Relaxed structures from a DFT study of the reaction H* + H* → H2(g) (recombinative desorption) at neighbouring atoms of two dimers in one row (Ge-H and Ge-H) on H-covered Si0.75Ge0.25(001)-2×1, strained to the lattice of Si (−1.0%)

They can include metastable forms and reference structures, such as a clean host or a free molecule. Learned potentials proposed many of the starting structures, and made any amorphous part.

A slab (Ge30H48Si82), relaxed in r2SCAN+rVV10 with the first 64 atoms held:
160
Lattice="15.3748 0 0 0 15.3748 0 0 0 22.5" pbc="T T F"
H 1.922 0.796 6.033
H 5.766 0.796 6.033
H 9.609 0.796 6.033
H 13.453 0.758 6
H 1.922 3.047 6.033
H 5.766 3.047 6.033
H 9.609 3.047 6.033
H 13.453 3.085 6
H 1.922 4.64 6.033
H 5.766 4.64 6.033
H 9.609 4.602 6
H 13.453 4.602 6
H 1.922 6.891 6.033
H 5.766 6.891 6.033
H 9.609 6.929 6
H 13.453 6.929 6
H 1.922 8.446 6
H 5.766 8.483 6.033
H 9.609 8.483 6.033
H 13.453 8.483 6.033
H 5.766 10.735 6.033
H 9.609 10.735 6.033
H 13.453 10.735 6.033
H 1.922 10.773 6
H 1.922 12.327 6.033
H 5.766 12.327 6.033
H 9.609 12.327 6.033
H 13.453 12.327 6.033
H 1.922 14.579 6.033
H 5.766 14.579 6.033
H 9.609 14.579 6.033
H 13.453 14.579 6.033
Si 1.922 1.922 7.009
Si 5.766 1.922 7.009
Si 9.609 1.922 7.009
Ge 13.453 1.922 7.009
Si 1.922 5.766 7.009
Si 5.766 5.766 7.009
Ge 9.609 5.766 7.009
Ge 13.453 5.766 7.009
Ge 1.922 9.609 7.009
Si 5.766 9.609 7.009
Si 9.609 9.609 7.009
Si 13.453 9.609 7.009
Si 1.922 13.453 7.009
Si 5.766 13.453 7.009
Si 9.609 13.453 7.009
Si 13.453 13.453 7.009
Si 0 1.922 8.391
Ge 3.844 1.922 8.391
Si 7.687 1.922 8.391
Si 11.531 1.922 8.391
Ge 0 5.766 8.391
Si 3.844 5.766 8.391
Si 7.687 5.766 8.391
Si 11.531 5.766 8.391
Si 0 9.609 8.391
Si 3.844 9.609 8.391
Si 7.687 9.609 8.391
Si 11.531 9.609 8.391
Ge 0 13.453 8.391
Ge 3.844 13.453 8.391
Si 7.687 13.453 8.391
Si 11.531 13.453 8.391
Si 7.634 3.847 9.74
Si 11.577 3.843 9.738
Si 7.682 11.53 9.742
Si 11.543 11.531 9.743
Si 7.658 0 9.759
Ge 11.564 -0.001 9.792
Si 15.348 0.026 9.777
Si 15.346 3.818 9.774
Si 3.857 3.868 9.768
Si 0.004 7.713 9.764
Si 3.865 7.689 9.752
Ge 7.655 7.686 9.796
Ge 11.544 7.688 9.782
Si 3.855 11.508 9.763
Si 15.371 11.506 9.763
Ge 3.873 15.372 9.841
Si 1.883 0.007 11.106
Si 1.914 3.844 11.062
Ge 9.605 3.848 11.062
Si 1.933 7.691 11.061
Si 9.609 7.693 11.133
Si 1.926 11.522 11.066
Si 9.611 11.527 11.053
Si 9.579 15.372 11.081
Si 13.486 0.01 11.238
Si 5.753 3.846 11.177
Si 13.448 3.807 11.193
Si 5.726 7.687 11.212
Ge 13.494 7.713 11.247
Ge 13.457 11.536 11.215
Ge 5.774 11.553 11.211
Si 5.808 15.355 11.243
Si 1.909 1.938 12.4
Si 9.607 1.903 12.409
Si 1.904 5.765 12.384
Si 9.626 5.775 12.438
Si 1.921 9.605 12.395
Si 9.625 9.628 12.417
Si 1.92 13.444 12.395
Si 9.593 13.445 12.378
Ge 5.737 1.934 12.636
Si 13.422 1.92 12.625
Ge 5.727 5.756 12.637
Si 13.494 13.479 12.63
Ge 13.463 5.719 12.664
Ge 5.765 9.587 12.677
Si 13.463 9.632 12.685
Si 5.782 13.472 12.666
Ge 0.071 1.938 13.926
Si 11.418 1.915 13.887
Si 3.694 1.952 13.903
Si 11.424 5.739 13.93
Si 0.133 5.763 13.917
Si 3.685 5.762 13.903
Si 0.117 9.613 13.901
Si 3.705 9.581 13.916
Si 7.828 9.623 13.92
Si 11.442 9.633 13.909
Si 0.116 13.441 13.898
Si 3.741 13.458 13.875
Si 7.81 13.463 13.895
Ge 11.449 13.464 13.891
Ge 7.794 1.901 13.954
Ge 7.793 5.766 13.958
Si 10.822 0.021 15.142
Si 3.12 3.855 15.145
Si 0.701 7.693 15.129
Si 3.104 7.674 15.137
Si 0.69 11.529 15.134
Si 0.686 15.347 15.142
Ge 3.126 0.003 15.155
Si 10.883 3.819 15.154
Si 0.723 3.873 15.172
Ge 8.406 7.733 15.229
Ge 10.889 7.695 15.19
Ge 3.133 11.534 15.158
Si 10.856 11.529 15.153
Ge 8.415 11.55 15.178
Si 8.424 15.331 15.161
Ge 8.45 3.829 15.258
H 11.386 0.018 16.525
H 11.486 3.795 16.519
H 3.695 3.856 16.522
H 0.146 7.693 16.515
H 3.652 7.664 16.526
H 0.136 11.528 16.52
H 11.415 11.543 16.537
H 0.14 15.333 16.53
H 0.175 3.887 16.56
H 11.481 7.71 16.607
H 3.698 11.552 16.585
H 7.847 11.559 16.604
H 7.883 15.302 16.552
H 3.697 15.37 16.58
H 7.904 3.827 16.693
H 7.847 7.751 16.659

A slab (Ge30H46Si82), relaxed in r2SCAN+rVV10 with the first 64 atoms held:
158
Lattice="15.3748 0 0 0 15.3748 0 0 0 22.5" pbc="T T F"
H 1.922 0.796 6.033
H 5.766 0.796 6.033
H 9.609 0.796 6.033
H 13.453 0.758 6
H 1.922 3.047 6.033
H 5.766 3.047 6.033
H 9.609 3.047 6.033
H 13.453 3.085 6
H 1.922 4.64 6.033
H 5.766 4.64 6.033
H 9.609 4.602 6
H 13.453 4.602 6
H 1.922 6.891 6.033
H 5.766 6.891 6.033
H 9.609 6.929 6
H 13.453 6.929 6
H 1.922 8.446 6
H 5.766 8.483 6.033
H 9.609 8.483 6.033
H 13.453 8.483 6.033
H 5.766 10.735 6.033
H 9.609 10.735 6.033
H 13.453 10.735 6.033
H 1.922 10.773 6
H 1.922 12.327 6.033
H 5.766 12.327 6.033
H 9.609 12.327 6.033
H 13.453 12.327 6.033
H 1.922 14.579 6.033
H 5.766 14.579 6.033
H 9.609 14.579 6.033
H 13.453 14.579 6.033
Si 1.922 1.922 7.009
Si 5.766 1.922 7.009
Si 9.609 1.922 7.009
Ge 13.453 1.922 7.009
Si 1.922 5.766 7.009
Si 5.766 5.766 7.009
Ge 9.609 5.766 7.009
Ge 13.453 5.766 7.009
Ge 1.922 9.609 7.009
Si 5.766 9.609 7.009
Si 9.609 9.609 7.009
Si 13.453 9.609 7.009
Si 1.922 13.453 7.009
Si 5.766 13.453 7.009
Si 9.609 13.453 7.009
Si 13.453 13.453 7.009
Si 0 1.922 8.391
Ge 3.844 1.922 8.391
Si 7.687 1.922 8.391
Si 11.531 1.922 8.391
Ge 0 5.766 8.391
Si 3.844 5.766 8.391
Si 7.687 5.766 8.391
Si 11.531 5.766 8.391
Si 0 9.609 8.391
Si 3.844 9.609 8.391
Si 7.687 9.609 8.391
Si 11.531 9.609 8.391
Ge 0 13.453 8.391
Ge 3.844 13.453 8.391
Si 7.687 13.453 8.391
Si 11.531 13.453 8.391
Si 7.634 3.847 9.74
Si 11.578 3.844 9.737
Si 7.683 11.528 9.745
Si 11.54 11.529 9.748
Si 7.659 0 9.758
Ge 11.568 -0.001 9.79
Si 15.35 0.026 9.775
Si 15.347 3.817 9.773
Si 3.856 3.867 9.767
Si 0.004 7.713 9.763
Si 3.864 7.689 9.751
Ge 7.656 7.687 9.799
Ge 11.543 7.69 9.786
Si 3.855 11.508 9.762
Si 15.371 11.506 9.763
Ge 3.872 15.372 9.84
Si 1.884 0.007 11.106
Si 1.914 3.844 11.062
Ge 9.605 3.848 11.061
Si 1.933 7.69 11.061
Si 9.606 7.701 11.144
Si 1.926 11.522 11.065
Si 9.607 11.525 11.066
Si 9.582 15.372 11.076
Si 13.49 0.011 11.235
Si 5.752 3.842 11.173
Si 13.451 3.805 11.191
Si 5.724 7.685 11.21
Ge 13.496 7.711 11.247
Ge 13.458 11.536 11.214
Ge 5.773 11.553 11.21
Si 5.806 15.355 11.24
Si 1.909 1.937 12.4
Si 9.608 1.902 12.405
Si 1.905 5.764 12.383
Si 9.634 5.78 12.439
Si 1.921 9.605 12.394
Si 9.633 9.631 12.449
Si 1.921 13.444 12.393
Si 9.598 13.447 12.378
Ge 5.737 1.932 12.634
Si 13.424 1.919 12.624
Ge 5.721 5.752 12.63
Si 13.499 13.482 12.626
Ge 13.468 5.715 12.661
Ge 5.757 9.586 12.674
Si 13.472 9.631 12.684
Si 5.778 13.474 12.661
Ge 0.071 1.938 13.926
Ge 7.796 1.897 13.948
Si 11.419 1.914 13.884
Si 3.695 1.951 13.902
Si 11.433 5.734 13.928
Si 0.136 5.762 13.918
Si 3.685 5.76 13.902
Ge 7.784 5.756 13.95
Si 0.12 9.613 13.902
Si 3.702 9.581 13.916
Si 7.799 9.616 13.942
Si 11.465 9.636 13.922
Si 0.118 13.441 13.897
Si 3.741 13.458 13.874
Si 7.803 13.469 13.887
Ge 11.457 13.469 13.888
Si 10.822 0.021 15.141
Si 3.122 3.854 15.144
Si 0.703 7.692 15.13
Si 3.106 7.672 15.137
Si 0.692 11.53 15.134
Si 10.869 11.535 15.149
Si 0.688 15.346 15.142
Ge 3.127 0.002 15.155
Si 10.883 3.817 15.152
Si 0.725 3.872 15.173
Ge 8.413 7.716 15.227
Ge 10.916 7.691 15.189
Ge 3.134 11.535 15.158
Ge 8.422 11.556 15.154
Si 8.423 15.331 15.158
Ge 8.45 3.823 15.25
H 11.385 0.02 16.523
H 11.482 3.792 16.518
H 3.698 3.856 16.521
H 0.149 7.692 16.516
H 3.657 7.663 16.524
H 0.137 11.529 16.519
H 11.42 11.562 16.536
H 0.141 15.331 16.53
H 7.881 15.304 16.548
H 0.178 3.886 16.561
H 11.503 7.694 16.608
H 3.7 11.552 16.585
H 3.699 15.369 16.579
H 7.9 3.825 16.683

A slab (Ge30H46Si82), relaxed in r2SCAN+rVV10 with the first 64 atoms held:
158
Lattice="15.3748 0 0 0 15.3748 0 0 0 22.5" pbc="T T F"
H 1.922 0.796 6.033
H 5.766 0.796 6.033
H 9.609 0.796 6.033
H 13.453 0.758 6
H 1.922 3.047 6.033
H 5.766 3.047 6.033
H 9.609 3.047 6.033
H 13.453 3.085 6
H 1.922 4.64 6.033
H 5.766 4.64 6.033
H 9.609 4.602 6
H 13.453 4.602 6
H 1.922 6.891 6.033
H 5.766 6.891 6.033
H 9.609 6.929 6
H 13.453 6.929 6
H 1.922 8.446 6
H 5.766 8.483 6.033
H 9.609 8.483 6.033
H 13.453 8.483 6.033
H 5.766 10.735 6.033
H 9.609 10.735 6.033
H 13.453 10.735 6.033
H 1.922 10.773 6
H 1.922 12.327 6.033
H 5.766 12.327 6.033
H 9.609 12.327 6.033
H 13.453 12.327 6.033
H 1.922 14.579 6.033
H 5.766 14.579 6.033
H 9.609 14.579 6.033
H 13.453 14.579 6.033
Si 1.922 1.922 7.009
Si 5.766 1.922 7.009
Si 9.609 1.922 7.009
Ge 13.453 1.922 7.009
Si 1.922 5.766 7.009
Si 5.766 5.766 7.009
Ge 9.609 5.766 7.009
Ge 13.453 5.766 7.009
Ge 1.922 9.609 7.009
Si 5.766 9.609 7.009
Si 9.609 9.609 7.009
Si 13.453 9.609 7.009
Si 1.922 13.453 7.009
Si 5.766 13.453 7.009
Si 9.609 13.453 7.009
Si 13.453 13.453 7.009
Si 0 1.922 8.391
Ge 3.844 1.922 8.391
Si 7.687 1.922 8.391
Si 11.531 1.922 8.391
Ge 0 5.766 8.391
Si 3.844 5.766 8.391
Si 7.687 5.766 8.391
Si 11.531 5.766 8.391
Si 0 9.609 8.391
Si 3.844 9.609 8.391
Si 7.687 9.609 8.391
Si 11.531 9.609 8.391
Ge 0 13.453 8.391
Ge 3.844 13.453 8.391
Si 7.687 13.453 8.391
Si 11.531 13.453 8.391
Si 7.632 3.847 9.736
Si 11.582 3.844 9.735
Si 7.677 11.527 9.747
Si 7.659 0 9.761
Ge 11.565 -0.001 9.792
Si 15.349 0.025 9.777
Si 15.349 3.816 9.77
Si 3.851 3.866 9.761
Si 0.006 7.714 9.763
Si 3.868 7.692 9.752
Ge 7.659 7.687 9.798
Ge 11.549 7.691 9.782
Si 3.851 11.51 9.759
Si 11.533 11.524 9.755
Si 15.368 11.507 9.762
Ge 3.879 15.371 9.845
Si 1.886 0.005 11.104
Si 1.914 3.842 11.062
Ge 9.605 3.831 11.054
Si 1.935 7.694 11.061
Si 9.613 7.705 11.137
Si 1.924 11.527 11.063
Si 9.596 11.522 11.076
Si 9.58 15.356 11.081
Si 13.487 0.004 11.238
Si 5.745 3.834 11.162
Si 13.454 3.8 11.188
Si 5.731 7.703 11.212
Ge 13.498 7.721 11.25
Ge 13.458 11.543 11.214
Ge 5.762 11.572 11.207
Si 5.814 15.346 11.252
Si 1.91 1.936 12.398
Si 9.607 1.892 12.406
Si 1.907 5.766 12.379
Si 9.652 5.775 12.418
Si 1.923 9.61 12.393
Si 1.924 13.445 12.396
Si 9.578 13.44 12.393
Si 9.634 9.61 12.472
Ge 5.739 1.933 12.635
Si 13.425 1.916 12.622
Ge 13.485 5.714 12.648
Ge 5.697 5.752 12.6
Si 13.484 13.48 12.638
Ge 5.763 9.609 12.674
Si 13.472 9.645 12.687
Si 5.814 13.473 12.689
Ge 0.073 1.936 13.925
Si 3.696 1.949 13.901
Si 11.421 1.901 13.884
Ge 7.757 5.719 13.91
Si 11.454 5.724 13.913
Si 0.142 5.764 13.917
Si 3.682 5.761 13.903
Si 0.123 9.62 13.902
Si 3.705 9.593 13.913
Si 11.472 9.697 13.937
Si 0.115 13.441 13.894
Si 7.832 13.377 13.939
Ge 11.437 13.441 13.896
Si 3.753 13.458 13.869
Ge 7.796 1.89 13.953
Si 7.776 9.856 13.979
Ge 8.512 7.803 14.807
Si 10.813 0.007 15.136
Si 10.904 3.815 15.145
Si 3.123 3.852 15.142
Si 0.708 7.697 15.125
Si 3.112 7.68 15.13
Ge 10.971 7.706 15.141
Si 0.694 11.535 15.136
Si 0.69 15.345 15.14
Si 8.412 15.304 15.146
Ge 3.13 -0.001 15.152
Si 0.726 3.871 15.171
Ge 3.136 11.543 15.161
Si 10.769 11.548 15.195
Ge 8.475 3.823 15.252
Ge 8.285 11.61 15.563
H 11.379 0.02 16.517
H 11.496 3.803 16.515
H 3.699 3.858 16.519
H 0.158 7.692 16.513
H 3.66 7.666 16.519
H 0.136 11.531 16.52
H 11.483 11.566 16.509
H 0.144 15.333 16.529
H 7.888 15.31 16.545
H 0.179 3.889 16.559
H 11.329 7.68 16.632
H 3.705 11.553 16.586
H 3.701 15.372 16.577
H 7.909 3.88 16.677

A slab (Ge30H46Si82), relaxed in r2SCAN+rVV10 with the first 64 atoms held:
158
Lattice="15.3748 0 0 0 15.3748 0 0 0 22.5" pbc="T T F"
H 1.922 0.796 6.033
H 5.766 0.796 6.033
H 9.609 0.796 6.033
H 13.453 0.758 6
H 1.922 3.047 6.033
H 5.766 3.047 6.033
H 9.609 3.047 6.033
H 13.453 3.085 6
H 1.922 4.64 6.033
H 5.766 4.64 6.033
H 9.609 4.602 6
H 13.453 4.602 6
H 1.922 6.891 6.033
H 5.766 6.891 6.033
H 9.609 6.929 6
H 13.453 6.929 6
H 1.922 8.446 6
H 5.766 8.483 6.033
H 9.609 8.483 6.033
H 13.453 8.483 6.033
H 5.766 10.735 6.033
H 9.609 10.735 6.033
H 13.453 10.735 6.033
H 1.922 10.773 6
H 1.922 12.327 6.033
H 5.766 12.327 6.033
H 9.609 12.327 6.033
H 13.453 12.327 6.033
H 1.922 14.579 6.033
H 5.766 14.579 6.033
H 9.609 14.579 6.033
H 13.453 14.579 6.033
Si 1.922 1.922 7.009
Si 5.766 1.922 7.009
Si 9.609 1.922 7.009
Ge 13.453 1.922 7.009
Si 1.922 5.766 7.009
Si 5.766 5.766 7.009
Ge 9.609 5.766 7.009
Ge 13.453 5.766 7.009
Ge 1.922 9.609 7.009
Si 5.766 9.609 7.009
Si 9.609 9.609 7.009
Si 13.453 9.609 7.009
Si 1.922 13.453 7.009
Si 5.766 13.453 7.009
Si 9.609 13.453 7.009
Si 13.453 13.453 7.009
Si 0 1.922 8.391
Ge 3.844 1.922 8.391
Si 7.687 1.922 8.391
Si 11.531 1.922 8.391
Ge 0 5.766 8.391
Si 3.844 5.766 8.391
Si 7.687 5.766 8.391
Si 11.531 5.766 8.391
Si 0 9.609 8.391
Si 3.844 9.609 8.391
Si 7.687 9.609 8.391
Si 11.531 9.609 8.391
Ge 0 13.453 8.391
Ge 3.844 13.453 8.391
Si 7.687 13.453 8.391
Si 11.531 13.453 8.391
Si 7.635 3.846 9.742
Si 11.576 3.843 9.74
Si 3.859 7.686 9.748
Si 7.687 11.528 9.743
Si 11.55 11.528 9.742
Ge 3.866 -0.001 9.834
Si 7.656 0 9.754
Si 15.352 0.027 9.773
Si 15.346 3.817 9.775
Si 3.862 3.867 9.771
Si 0 7.711 9.763
Ge 7.647 7.689 9.802
Ge 11.53 7.698 9.798
Si 0 11.505 9.761
Si 3.859 11.505 9.762
Ge 11.572 15.373 9.788
Si 1.883 0.007 11.106
Si 9.581 0.02 11.068
Si 1.915 3.844 11.06
Ge 9.604 3.866 11.064
Si 1.929 7.685 11.059
Si 1.93 11.518 11.065
Si 9.618 11.521 11.054
Si 13.494 0.014 11.233
Si 13.448 3.811 11.194
Si 5.758 3.851 11.184
Si 5.712 7.663 11.209
Si 9.586 7.704 11.164
Ge 13.495 7.702 11.247
Ge 5.78 11.533 11.211
Ge 13.464 11.526 11.214
Si 5.799 15.364 11.227
Si 9.627 13.454 12.347
Si 1.91 1.938 12.399
Si 9.608 1.915 12.407
Si 1.906 5.762 12.386
Si 1.925 9.599 12.392
Si 1.925 13.442 12.39
Si 9.612 5.782 12.46
Si 9.639 9.66 12.481
Ge 5.74 1.93 12.634
Si 13.425 1.922 12.623
Si 5.757 13.473 12.629
Si 13.519 13.479 12.613
Ge 5.759 5.749 12.66
Ge 13.451 5.716 12.675
Ge 5.763 9.561 12.672
Si 13.478 9.618 12.683
Si 7.787 13.494 13.831
Ge 0.073 1.938 13.926
Si 11.421 1.926 13.884
Si 3.697 1.952 13.901
Si 0.131 5.76 13.915
Si 3.696 5.758 13.895
Si 11.413 5.759 13.942
Si 0.126 9.605 13.902
Si 3.706 9.567 13.913
Si 11.486 9.57 13.938
Si 0.127 13.438 13.897
Si 3.74 13.457 13.875
Ge 11.481 13.477 13.872
Ge 7.797 1.897 13.955
Ge 7.813 5.854 14.008
Si 7.772 9.368 13.993
Ge 8.52 11.446 14.731
Si 10.842 0.02 15.133
Si 10.871 3.827 15.15
Si 3.124 3.857 15.141
Si 0.706 7.685 15.131
Si 3.108 7.661 15.138
Si 0.7 11.523 15.129
Si 10.925 11.513 15.099
Si 0.69 15.347 15.14
Ge 3.13 0.004 15.153
Ge 8.434 3.847 15.241
Si 0.727 3.873 15.172
Ge 10.813 7.678 15.237
Ge 3.144 11.525 15.151
Si 8.447 15.317 15.153
Ge 8.277 7.672 15.643
H 11.397 0.003 16.518
H 11.476 3.787 16.514
H 3.7 3.854 16.518
H 0.149 7.69 16.516
H 3.66 7.658 16.525
H 0.15 11.527 16.517
H 7.893 15.246 16.536
H 0.144 15.327 16.528
H 0.18 3.883 16.56
H 11.576 7.695 16.577
H 3.708 11.548 16.578
H 11.258 11.579 16.551
H 3.703 15.366 16.577
H 7.911 3.802 16.685
